Relaxed structures: BeMgCd2Te4

Biaxial strain was applied to BeMgCd2Te4 in the (001) plane. Positive strain is tensile. The atoms and the rest of the lattice relaxed, so that the only stress is the imposed one.

BeMgCd2Te4 (P-42m), -1.6% biaxial strain in the (001) plane, relaxed in r2SCAN:
{"group": "P-42m", "cell": {"a": 6.222, "c": 6.397}, "sites": [["Be", "1a", 0, 0, 0], ["Cd", "2f", 0, 0.5, 0.5], ["Mg", "1d", 0.5, 0.5, 0], ["Te", "4n", 0.2305, 0.2305, 0.775]]}

BeMgCd2Te4 (P-42m), -1.6% biaxial strain in the (001) plane, relaxed in PBEsol:
{"group": "P-42m", "cell": {"a": 6.18, "c": 6.316}, "sites": [["Be", "1a", 0, 0, 0], ["Cd", "2f", 0, 0.5, 0.5], ["Mg", "1d", 0.5, 0.5, 0], ["Te", "4n", 0.2293, 0.2293, 0.7745]]}

BeMgCd2Te4 (P-42m), -0.8% biaxial strain in the (001) plane, relaxed in r2SCAN:
{"group": "P-42m", "cell": {"a": 6.272, "c": 6.335}, "sites": [["Be", "1a", 0, 0, 0], ["Cd", "2f", 0, 0.5, 0.5], ["Mg", "1d", 0.5, 0.5, 0], ["Te", "4n", 0.2306, 0.2306, 0.7752]]}

BeMgCd2Te4 (P-42m), -0.8% biaxial strain in the (001) plane, relaxed in PBEsol:
{"group": "P-42m", "cell": {"a": 6.23, "c": 6.253}, "sites": [["Be", "1a", 0, 0, 0], ["Cd", "2f", 0, 0.5, 0.5], ["Mg", "1d", 0.5, 0.5, 0], ["Te", "4n", 0.2293, 0.2293, 0.7747]]}

BeMgCd2Te4 (P-42m), +0.8% biaxial strain in the (001) plane, relaxed in r2SCAN:
{"group": "P-42m", "cell": {"a": 6.374, "c": 6.209}, "sites": [["Be", "1a", 0, 0, 0], ["Cd", "2f", 0, 0.5, 0.5], ["Mg", "1d", 0.5, 0.5, 0], ["Te", "4n", 0.2307, 0.2307, 0.7756]]}

BeMgCd2Te4 (P-42m), +0.8% biaxial strain in the (001) plane, relaxed in PBEsol:
{"group": "P-42m", "cell": {"a": 6.331, "c": 6.123}, "sites": [["Be", "1a", 0, 0, 0], ["Cd", "2f", 0, 0.5, 0.5], ["Mg", "1d", 0.5, 0.5, 0], ["Te", "4n", 0.2294, 0.2294, 0.7753]]}

BeMgCd2Te4 (P-42m), +1.6% biaxial strain in the (001) plane, relaxed in r2SCAN:
{"group": "P-42m", "cell": {"a": 6.424, "c": 6.145}, "sites": [["Be", "1a", 0, 0, 0], ["Cd", "2f", 0, 0.5, 0.5], ["Mg", "1d", 0.5, 0.5, 0], ["Te", "4n", 0.2307, 0.2307, 0.7758]]}

BeMgCd2Te4 (P-42m), +1.6% biaxial strain in the (001) plane, relaxed in PBEsol:
{"group": "P-42m", "cell": {"a": 6.381, "c": 6.056}, "sites": [["Be", "1a", 0, 0, 0], ["Cd", "2f", 0, 0.5, 0.5], ["Mg", "1d", 0.5, 0.5, 0], ["Te", "4n", 0.2295, 0.2295, 0.7756]]}

BeMgCd2Te4 (P-42m), +1.6% biaxial strain in the (001) plane, other dimensions held, relaxed in r2SCAN:
{"group": "P-42m", "cell": {"a": 6.424, "c": 6.273}, "sites": [["Be", "1a", 0, 0, 0], ["Cd", "2f", 0, 0.5, 0.5], ["Mg", "1d", 0.5, 0.5, 0], ["Te", "4n", 0.2307, 0.2307, 0.7751]]}

BeMgCd2Te4 (P-42m), +1.6% biaxial strain in the (001) plane, other dimensions held, relaxed in PBEsol:
{"group": "P-42m", "cell": {"a": 6.381, "c": 6.188}, "sites": [["Be", "1a", 0, 0, 0], ["Cd", "2f", 0, 0.5, 0.5], ["Mg", "1d", 0.5, 0.5, 0], ["Te", "4n", 0.2294, 0.2294, 0.7747]]}
